Relaxed crystal structures

LaCoS (F-43m), relaxed in r2SCAN:
{"group": "F-43m", "cell": {"a": 6.106}, "sites": [["La", "4a", 0, 0, 0], ["S", "4b", 0.5, 0.5, 0.5], ["Co", "4c", 0.25, 0.25, 0.25]]}
